Relaxed structures from a DFT study of Mo(CO)6 adsorbed on Mo/N-terminated β-Mo2N(001)

They can include metastable forms and reference structures, such as a clean host or a free molecule. Learned potentials proposed many of the starting structures, and made any amorphous part.

A slab (C6Mo109N54O6), relaxed in rev-vdW-DF2 with the first 108 atoms held:
175
Lattice="12.7318 0 0 0 12.7318 0 0 0 30" pbc="T T F"
Mo 2.132 0 6
Mo 6.376 0 6
Mo 10.62 0 6
Mo 2.132 4.244 6
Mo 6.376 4.244 6
Mo 10.62 4.244 6
Mo 2.132 8.488 6
Mo 6.376 8.488 6
Mo 10.62 8.488 6
N 0.01 0 6.094
N 4.254 0 6.094
N 8.498 0 6.094
N 0.01 4.244 6.094
N 4.254 4.244 6.094
N 8.498 4.244 6.094
N 0.01 8.488 6.094
N 4.254 8.488 6.094
N 8.498 8.488 6.094
Mo 0.01 2.122 6.189
Mo 4.254 2.122 6.189
Mo 8.498 2.122 6.189
Mo 0.01 6.366 6.189
Mo 4.254 6.366 6.189
Mo 8.498 6.366 6.189
Mo 0.01 10.61 6.189
Mo 4.254 10.61 6.189
Mo 8.498 10.61 6.189
Mo 2.132 2.122 7.997
Mo 6.376 2.122 7.997
Mo 10.62 2.122 7.997
Mo 2.132 6.366 7.997
Mo 6.376 6.366 7.997
Mo 10.62 6.366 7.997
Mo 2.132 10.61 7.997
Mo 6.376 10.61 7.997
Mo 10.62 10.61 7.997
N 2.132 0 8.091
N 6.376 0 8.091
N 10.62 0 8.091
N 2.132 4.244 8.091
N 6.376 4.244 8.091
N 10.62 4.244 8.091
N 2.132 8.488 8.091
N 6.376 8.488 8.091
N 10.62 8.488 8.091
Mo 0.01 0 8.185
Mo 4.254 0 8.185
Mo 8.498 0 8.185
Mo 0.01 4.244 8.185
Mo 4.254 4.244 8.185
Mo 8.498 4.244 8.185
Mo 0.01 8.488 8.185
Mo 4.254 8.488 8.185
Mo 8.498 8.488 8.185
Mo 0.01 2.122 9.993
Mo 4.254 2.122 9.993
Mo 8.498 2.122 9.993
Mo 0.01 6.366 9.993
Mo 4.254 6.366 9.993
Mo 8.498 6.366 9.993
Mo 0.01 10.61 9.993
Mo 4.254 10.61 9.993
Mo 8.498 10.61 9.993
N 2.132 2.122 10.088
N 6.376 2.122 10.088
N 10.62 2.122 10.088
N 2.132 6.366 10.088
N 6.376 6.366 10.088
N 10.62 6.366 10.088
N 2.132 10.61 10.088
N 6.376 10.61 10.088
N 10.62 10.61 10.088
Mo 2.132 0 10.182
Mo 6.376 0 10.182
Mo 10.62 0 10.182
Mo 2.132 4.244 10.182
Mo 6.376 4.244 10.182
Mo 10.62 4.244 10.182
Mo 2.132 8.488 10.182
Mo 6.376 8.488 10.182
Mo 10.62 8.488 10.182
Mo 0.01 0 11.99
Mo 4.254 0 11.99
Mo 8.498 0 11.99
Mo 0.01 4.244 11.99
Mo 4.254 4.244 11.99
Mo 8.498 4.244 11.99
Mo 0.01 8.488 11.99
Mo 4.254 8.488 11.99
Mo 8.498 8.488 11.99
N 0.01 2.122 12.084
N 4.254 2.122 12.084
N 8.498 2.122 12.084
N 0.01 6.366 12.084
N 4.254 6.366 12.084
N 8.498 6.366 12.084
N 0.01 10.61 12.084
N 4.254 10.61 12.084
N 8.498 10.61 12.084
Mo 2.132 2.122 12.178
Mo 6.376 2.122 12.178
Mo 10.62 2.122 12.178
Mo 2.132 6.366 12.178
Mo 6.376 6.366 12.178
Mo 10.62 6.366 12.178
Mo 2.132 10.61 12.178
Mo 6.376 10.61 12.178
Mo 10.62 10.61 12.178
N 8.507 4.246 14.044
N 4.252 4.253 14.045
N 0.006 8.489 14.024
Mo 2.116 8.492 13.984
N 0.012 0.001 14.056
N 4.253 0.038 14.054
Mo 2.135 0.073 14.136
N 0.016 4.255 14.07
Mo 6.388 4.253 14.074
N 4.246 8.502 14.069
N 8.487 8.487 14.073
Mo 6.369 12.693 14.147
N 8.497 12.717 14.056
Mo 4.22 2.155 14.23
Mo 2.148 4.244 14.186
Mo 10.616 4.271 14.158
Mo 4.266 6.376 14.209
Mo 12.651 6.374 14.248
Mo 6.343 8.534 14.199
Mo 10.641 8.489 14.167
Mo 4.25 10.615 14.182
Mo 10.618 12.707 14.153
Mo 0.072 2.131 14.28
Mo 8.478 2.104 14.258
Mo 8.538 6.361 14.254
Mo 8.535 10.599 14.253
Mo 12.657 10.596 14.257
Mo 6.399 2.098 15.943
Mo 2.127 2.135 16.009
Mo 10.626 2.119 15.956
Mo 8.536 4.18 16.04
Mo 6.289 6.292 15.99
Mo 10.592 6.349 15.981
N 2.066 8.571 16.034
Mo 2.187 10.608 15.983
Mo 10.592 10.619 15.981
Mo 0.004 12.717 16.048
Mo 8.495 0 16.055
Mo 0.022 4.253 16.065
Mo 4.232 4.343 16.064
Mo 2.235 6.486 16.137
Mo 12.633 8.45 16.075
Mo 8.472 8.457 16.06
Mo 6.233 10.62 16.106
Mo 4.264 12.564 16.052
N 6.414 4.17 16.171
Mo 4.38 8.422 16.161
N 6.389 0.013 16.297
N 10.619 0 16.323
N 2.116 0.061 16.292
N 10.641 4.24 16.339
N 2.112 4.258 16.349
N 10.553 8.482 16.338
N 6.457 8.463 16.379
C 4.138 10.537 16.959
C 3.996 6.692 17.296
O 4.887 5.72 17.594
O 3.261 10.348 17.96
O 0.055 8.371 18.327
C 1.205 8.102 18.532
Mo 3.147 8.101 18.898
C 5.158 8.429 19.355
O 6.249 8.593 19.68
C 3.102 6.358 19.809
O 3.075 5.327 20.337
C 2.752 8.95 20.683
O 2.539 9.359 21.742

A slab (C6Mo109N54O6), relaxed in rev-vdW-DF2 with the first 108 atoms held:
175
Lattice="12.7318 0 0 0 12.7318 0 0 0 30" pbc="T T F"
Mo 2.132 0 6
Mo 6.376 0 6
Mo 10.62 0 6
Mo 2.132 4.244 6
Mo 6.376 4.244 6
Mo 10.62 4.244 6
Mo 2.132 8.488 6
Mo 6.376 8.488 6
Mo 10.62 8.488 6
N 0.01 0 6.094
N 4.254 0 6.094
N 8.498 0 6.094
N 0.01 4.244 6.094
N 4.254 4.244 6.094
N 8.498 4.244 6.094
N 0.01 8.488 6.094
N 4.254 8.488 6.094
N 8.498 8.488 6.094
Mo 0.01 2.122 6.189
Mo 4.254 2.122 6.189
Mo 8.498 2.122 6.189
Mo 0.01 6.366 6.189
Mo 4.254 6.366 6.189
Mo 8.498 6.366 6.189
Mo 0.01 10.61 6.189
Mo 4.254 10.61 6.189
Mo 8.498 10.61 6.189
Mo 2.132 2.122 7.997
Mo 6.376 2.122 7.997
Mo 10.62 2.122 7.997
Mo 2.132 6.366 7.997
Mo 6.376 6.366 7.997
Mo 10.62 6.366 7.997
Mo 2.132 10.61 7.997
Mo 6.376 10.61 7.997
Mo 10.62 10.61 7.997
N 2.132 0 8.091
N 6.376 0 8.091
N 10.62 0 8.091
N 2.132 4.244 8.091
N 6.376 4.244 8.091
N 10.62 4.244 8.091
N 2.132 8.488 8.091
N 6.376 8.488 8.091
N 10.62 8.488 8.091
Mo 0.01 0 8.185
Mo 4.254 0 8.185
Mo 8.498 0 8.185
Mo 0.01 4.244 8.185
Mo 4.254 4.244 8.185
Mo 8.498 4.244 8.185
Mo 0.01 8.488 8.185
Mo 4.254 8.488 8.185
Mo 8.498 8.488 8.185
Mo 0.01 2.122 9.993
Mo 4.254 2.122 9.993
Mo 8.498 2.122 9.993
Mo 0.01 6.366 9.993
Mo 4.254 6.366 9.993
Mo 8.498 6.366 9.993
Mo 0.01 10.61 9.993
Mo 4.254 10.61 9.993
Mo 8.498 10.61 9.993
N 2.132 2.122 10.088
N 6.376 2.122 10.088
N 10.62 2.122 10.088
N 2.132 6.366 10.088
N 6.376 6.366 10.088
N 10.62 6.366 10.088
N 2.132 10.61 10.088
N 6.376 10.61 10.088
N 10.62 10.61 10.088
Mo 2.132 0 10.182
Mo 6.376 0 10.182
Mo 10.62 0 10.182
Mo 2.132 4.244 10.182
Mo 6.376 4.244 10.182
Mo 10.62 4.244 10.182
Mo 2.132 8.488 10.182
Mo 6.376 8.488 10.182
Mo 10.62 8.488 10.182
Mo 0.01 0 11.99
Mo 4.254 0 11.99
Mo 8.498 0 11.99
Mo 0.01 4.244 11.99
Mo 4.254 4.244 11.99
Mo 8.498 4.244 11.99
Mo 0.01 8.488 11.99
Mo 4.254 8.488 11.99
Mo 8.498 8.488 11.99
N 0.01 2.122 12.084
N 4.254 2.122 12.084
N 8.498 2.122 12.084
N 0.01 6.366 12.084
N 4.254 6.366 12.084
N 8.498 6.366 12.084
N 0.01 10.61 12.084
N 4.254 10.61 12.084
N 8.498 10.61 12.084
Mo 2.132 2.122 12.178
Mo 6.376 2.122 12.178
Mo 10.62 2.122 12.178
Mo 2.132 6.366 12.178
Mo 6.376 6.366 12.178
Mo 10.62 6.366 12.178
Mo 2.132 10.61 12.178
Mo 6.376 10.61 12.178
Mo 10.62 10.61 12.178
Mo 10.62 4.224 13.939
N 4.254 8.475 14.043
N 0.011 12.723 14.045
N 8.496 12.723 14.045
Mo 2.138 0.034 14.147
N 4.254 0.013 14.06
Mo 6.369 0.034 14.147
N 0.012 4.232 14.06
N 8.496 4.232 14.061
N 4.254 4.252 14.079
N 0.005 8.486 14.059
Mo 2.135 8.46 14.127
Mo 6.373 8.46 14.126
N 8.503 8.486 14.058
Mo 10.62 12.676 14.125
Mo 0.024 2.108 14.244
Mo 8.483 2.108 14.245
Mo 2.103 4.247 14.203
Mo 6.405 4.247 14.204
Mo 0.133 6.353 14.203
Mo 8.374 6.352 14.203
Mo 10.62 8.542 14.183
Mo 4.254 2.138 14.277
Mo 4.254 6.376 14.267
Mo 4.254 10.621 14.256
Mo 8.543 10.597 14.252
Mo 12.696 10.597 14.252
Mo 10.62 2.108 15.921
Mo 2.138 10.635 15.942
Mo 6.369 10.635 15.942
Mo 2.123 2.126 15.994
Mo 6.385 2.127 15.995
N 10.62 4.171 15.959
Mo 2.046 6.406 16.035
Mo 6.461 6.406 16.034
Mo 4.253 8.592 16.044
Mo 10.62 10.584 16.005
Mo 0.007 12.724 16.028
Mo 8.501 12.724 16.028
Mo 4.254 4.264 16.069
Mo 0.062 4.381 16.13
Mo 8.447 4.382 16.131
Mo 10.619 6.311 16.09
Mo 0.024 8.381 16.09
Mo 8.483 8.381 16.09
Mo 4.254 12.714 16.057
N 6.343 8.551 16.248
N 2.125 0.014 16.316
N 6.383 0.015 16.317
N 10.62 8.518 16.325
N 2.164 8.551 16.251
N 10.62 12.693 16.278
N 2.18 4.24 16.382
N 6.328 4.24 16.382
C 8.906 6.041 17.358
C 12.329 6.037 17.36
O 0.516 6.992 17.637
O 7.987 6.995 17.637
O 10.62 2.204 18.196
C 10.615 3.382 18.425
Mo 10.612 5.324 18.802
C 10.612 7.343 19.341
O 10.612 8.436 19.696
C 9.139 5.048 20.142
C 12.072 5.055 20.16
O 0.184 4.921 20.937
O 8.283 4.907 20.906

A slab (C6Mo109N54O6), relaxed in rev-vdW-DF2 with the first 108 atoms held:
175
Lattice="12.7318 0 0 0 12.7318 0 0 0 30" pbc="T T F"
Mo 2.132 0 6
Mo 6.376 0 6
Mo 10.62 0 6
Mo 2.132 4.244 6
Mo 6.376 4.244 6
Mo 10.62 4.244 6
Mo 2.132 8.488 6
Mo 6.376 8.488 6
Mo 10.62 8.488 6
N 0.01 0 6.094
N 4.254 0 6.094
N 8.498 0 6.094
N 0.01 4.244 6.094
N 4.254 4.244 6.094
N 8.498 4.244 6.094
N 0.01 8.488 6.094
N 4.254 8.488 6.094
N 8.498 8.488 6.094
Mo 0.01 2.122 6.189
Mo 4.254 2.122 6.189
Mo 8.498 2.122 6.189
Mo 0.01 6.366 6.189
Mo 4.254 6.366 6.189
Mo 8.498 6.366 6.189
Mo 0.01 10.61 6.189
Mo 4.254 10.61 6.189
Mo 8.498 10.61 6.189
Mo 2.132 2.122 7.997
Mo 6.376 2.122 7.997
Mo 10.62 2.122 7.997
Mo 2.132 6.366 7.997
Mo 6.376 6.366 7.997
Mo 10.62 6.366 7.997
Mo 2.132 10.61 7.997
Mo 6.376 10.61 7.997
Mo 10.62 10.61 7.997
N 2.132 0 8.091
N 6.376 0 8.091
N 10.62 0 8.091
N 2.132 4.244 8.091
N 6.376 4.244 8.091
N 10.62 4.244 8.091
N 2.132 8.488 8.091
N 6.376 8.488 8.091
N 10.62 8.488 8.091
Mo 0.01 0 8.185
Mo 4.254 0 8.185
Mo 8.498 0 8.185
Mo 0.01 4.244 8.185
Mo 4.254 4.244 8.185
Mo 8.498 4.244 8.185
Mo 0.01 8.488 8.185
Mo 4.254 8.488 8.185
Mo 8.498 8.488 8.185
Mo 0.01 2.122 9.993
Mo 4.254 2.122 9.993
Mo 8.498 2.122 9.993
Mo 0.01 6.366 9.993
Mo 4.254 6.366 9.993
Mo 8.498 6.366 9.993
Mo 0.01 10.61 9.993
Mo 4.254 10.61 9.993
Mo 8.498 10.61 9.993
N 2.132 2.122 10.088
N 6.376 2.122 10.088
N 10.62 2.122 10.088
N 2.132 6.366 10.088
N 6.376 6.366 10.088
N 10.62 6.366 10.088
N 2.132 10.61 10.088
N 6.376 10.61 10.088
N 10.62 10.61 10.088
Mo 2.132 0 10.182
Mo 6.376 0 10.182
Mo 10.62 0 10.182
Mo 2.132 4.244 10.182
Mo 6.376 4.244 10.182
Mo 10.62 4.244 10.182
Mo 2.132 8.488 10.182
Mo 6.376 8.488 10.182
Mo 10.62 8.488 10.182
Mo 0.01 0 11.99
Mo 4.254 0 11.99
Mo 8.498 0 11.99
Mo 0.01 4.244 11.99
Mo 4.254 4.244 11.99
Mo 8.498 4.244 11.99
Mo 0.01 8.488 11.99
Mo 4.254 8.488 11.99
Mo 8.498 8.488 11.99
N 0.01 2.122 12.084
N 4.254 2.122 12.084
N 8.498 2.122 12.084
N 0.01 6.366 12.084
N 4.254 6.366 12.084
N 8.498 6.366 12.084
N 0.01 10.61 12.084
N 4.254 10.61 12.084
N 8.498 10.61 12.084
Mo 2.132 2.122 12.178
Mo 6.376 2.122 12.178
Mo 10.62 2.122 12.178
Mo 2.132 6.366 12.178
Mo 6.376 6.366 12.178
Mo 10.62 6.366 12.178
Mo 2.132 10.61 12.178
Mo 6.376 10.61 12.178
Mo 10.62 10.61 12.178
Mo 10.6 4.244 13.94
N 4.261 0.009 14.048
N 8.489 4.244 14.021
N 4.261 8.479 14.048
Mo 2.135 0.017 14.112
N 8.505 0.006 14.066
N 4.242 4.244 14.074
N 12.727 4.244 14.055
N 0.009 8.507 14.053
Mo 2.135 8.472 14.112
N 8.505 8.482 14.066
N 0.009 12.713 14.053
Mo 6.374 0.023 14.156
Mo 0.021 2.114 14.204
Mo 8.396 2.132 14.239
Mo 2.09 4.244 14.204
Mo 6.391 4.244 14.17
Mo 0.021 6.373 14.204
Mo 8.396 6.356 14.239
Mo 6.374 8.465 14.156
Mo 10.635 8.51 14.184
Mo 10.635 12.709 14.184
Mo 4.288 2.126 14.258
Mo 4.288 6.362 14.258
Mo 4.243 10.61 14.259
Mo 8.554 10.61 14.277
Mo 12.721 10.61 14.255
Mo 2.185 10.61 15.946
Mo 2.031 2.085 16.019
Mo 6.355 2.116 15.982
N 10.533 4.244 15.974
Mo 2.031 6.403 16.018
Mo 6.355 6.372 15.982
Mo 4.277 8.529 16.046
Mo 6.395 10.61 15.958
Mo 10.62 10.61 16.009
Mo 4.276 12.691 16.046
Mo 8.503 0.01 16.061
Mo 0.004 0.116 16.081
Mo 10.725 2.171 16.063
Mo 4.2 4.244 16.06
Mo 8.383 4.244 16.07
Mo 10.725 6.316 16.063
Mo 0.004 8.372 16.081
Mo 8.503 8.478 16.061
Mo 0.06 4.244 16.154
N 2.165 8.533 16.229
N 2.165 12.687 16.229
N 6.388 0 16.33
N 6.285 4.244 16.342
N 6.388 8.488 16.33
N 10.605 8.506 16.339
N 10.605 12.714 16.339
N 2.165 4.244 16.378
C 12.369 2.526 17.365
C 12.371 5.963 17.364
O 0.567 1.57 17.603
O 0.569 6.919 17.603
O 8.577 4.246 18.327
C 9.762 4.248 18.51
Mo 11.713 4.247 18.837
C 1.005 4.237 19.348
O 2.104 4.228 19.684
C 11.463 2.783 20.188
C 11.471 5.722 20.177
O 11.35 6.584 20.937
O 11.337 1.929 20.957

A slab (C6Mo109N54O6), relaxed in rev-vdW-DF2 with the first 108 atoms held:
175
Lattice="12.7318 0 0 0 12.7318 0 0 0 30" pbc="T T F"
Mo 2.132 0 6
Mo 6.376 0 6
Mo 10.62 0 6
Mo 2.132 4.244 6
Mo 6.376 4.244 6
Mo 10.62 4.244 6
Mo 2.132 8.488 6
Mo 6.376 8.488 6
Mo 10.62 8.488 6
N 0.01 0 6.094
N 4.254 0 6.094
N 8.498 0 6.094
N 0.01 4.244 6.094
N 4.254 4.244 6.094
N 8.498 4.244 6.094
N 0.01 8.488 6.094
N 4.254 8.488 6.094
N 8.498 8.488 6.094
Mo 0.01 2.122 6.189
Mo 4.254 2.122 6.189
Mo 8.498 2.122 6.189
Mo 0.01 6.366 6.189
Mo 4.254 6.366 6.189
Mo 8.498 6.366 6.189
Mo 0.01 10.61 6.189
Mo 4.254 10.61 6.189
Mo 8.498 10.61 6.189
Mo 2.132 2.122 7.997
Mo 6.376 2.122 7.997
Mo 10.62 2.122 7.997
Mo 2.132 6.366 7.997
Mo 6.376 6.366 7.997
Mo 10.62 6.366 7.997
Mo 2.132 10.61 7.997
Mo 6.376 10.61 7.997
Mo 10.62 10.61 7.997
N 2.132 0 8.091
N 6.376 0 8.091
N 10.62 0 8.091
N 2.132 4.244 8.091
N 6.376 4.244 8.091
N 10.62 4.244 8.091
N 2.132 8.488 8.091
N 6.376 8.488 8.091
N 10.62 8.488 8.091
Mo 0.01 0 8.185
Mo 4.254 0 8.185
Mo 8.498 0 8.185
Mo 0.01 4.244 8.185
Mo 4.254 4.244 8.185
Mo 8.498 4.244 8.185
Mo 0.01 8.488 8.185
Mo 4.254 8.488 8.185
Mo 8.498 8.488 8.185
Mo 0.01 2.122 9.993
Mo 4.254 2.122 9.993
Mo 8.498 2.122 9.993
Mo 0.01 6.366 9.993
Mo 4.254 6.366 9.993
Mo 8.498 6.366 9.993
Mo 0.01 10.61 9.993
Mo 4.254 10.61 9.993
Mo 8.498 10.61 9.993
N 2.132 2.122 10.088
N 6.376 2.122 10.088
N 10.62 2.122 10.088
N 2.132 6.366 10.088
N 6.376 6.366 10.088
N 10.62 6.366 10.088
N 2.132 10.61 10.088
N 6.376 10.61 10.088
N 10.62 10.61 10.088
Mo 2.132 0 10.182
Mo 6.376 0 10.182
Mo 10.62 0 10.182
Mo 2.132 4.244 10.182
Mo 6.376 4.244 10.182
Mo 10.62 4.244 10.182
Mo 2.132 8.488 10.182
Mo 6.376 8.488 10.182
Mo 10.62 8.488 10.182
Mo 0.01 0 11.99
Mo 4.254 0 11.99
Mo 8.498 0 11.99
Mo 0.01 4.244 11.99
Mo 4.254 4.244 11.99
Mo 8.498 4.244 11.99
Mo 0.01 8.488 11.99
Mo 4.254 8.488 11.99
Mo 8.498 8.488 11.99
N 0.01 2.122 12.084
N 4.254 2.122 12.084
N 8.498 2.122 12.084
N 0.01 6.366 12.084
N 4.254 6.366 12.084
N 8.498 6.366 12.084
N 0.01 10.61 12.084
N 4.254 10.61 12.084
N 8.498 10.61 12.084
Mo 2.132 2.122 12.178
Mo 6.376 2.122 12.178
Mo 10.62 2.122 12.178
Mo 2.132 6.366 12.178
Mo 6.376 6.366 12.178
Mo 10.62 6.366 12.178
Mo 2.132 10.61 12.178
Mo 6.376 10.61 12.178
Mo 10.62 10.61 12.178
Mo 6.389 4.234 13.94
N 4.271 4.249 14.026
N 0.019 4.254 14.047
N 8.505 8.482 14.027
N 0.01 0.005 14.059
Mo 2.135 0.002 14.148
N 4.257 0.011 14.059
N 8.496 4.241 14.101
Mo 10.595 4.232 14.084
N 0.015 8.49 14.06
N 4.264 8.489 14.059
Mo 6.39 8.506 14.106
Mo 10.608 8.481 14.146
N 8.495 12.722 14.053
Mo 10.618 12.722 14.149
Mo 2.162 4.246 14.159
Mo 4.182 6.361 14.239
Mo 8.57 6.369 14.239
Mo 2.139 8.481 14.158
Mo 6.374 12.714 14.153
Mo 0.004 2.122 14.255
Mo 4.243 2.149 14.271
Mo 8.508 2.135 14.261
Mo 0.049 6.374 14.252
Mo 0.002 10.617 14.254
Mo 4.281 10.611 14.263
Mo 8.474 10.598 14.27
Mo 4.258 0.003 16.048
Mo 8.503 0.007 16.037
Mo 2.121 2.095 15.961
Mo 6.406 2.128 15.955
Mo 10.623 2.092 15.954
Mo 0.042 4.224 16.031
N 6.369 4.174 15.969
Mo 2.088 6.39 15.959
Mo 10.642 6.381 15.978
Mo 2.139 10.619 15.964
Mo 6.365 10.623 15.973
Mo 10.64 10.604 15.961
Mo 4.14 4.341 16.084
Mo 6.284 6.313 16.147
Mo 4.233 8.491 16.054
Mo 8.476 8.503 16.086
Mo 0.035 8.56 16.053
Mo 0 12.72 16.055
N 10.71 4.151 16.192
Mo 8.559 4.409 16.238
N 6.353 8.535 16.217
N 2.092 4.238 16.332
N 2.129 8.495 16.345
N 10.635 8.502 16.279
N 2.132 12.727 16.315
N 6.38 12.721 16.313
N 10.614 12.702 16.324
C 9.322 5.615 17.774
C 5.331 5.661 17.772
O 4.389 4.922 18.15
O 10.427 6.117 18.079
O 6.592 2.448 18.212
O 8.31 8.508 18.381
C 7.031 3.531 18.463
C 7.879 7.422 18.616
Mo 7.444 5.473 18.851
C 8.738 5.066 20.34
C 6.113 5.777 20.371
O 9.472 4.832 21.199
O 5.411 5.959 21.265
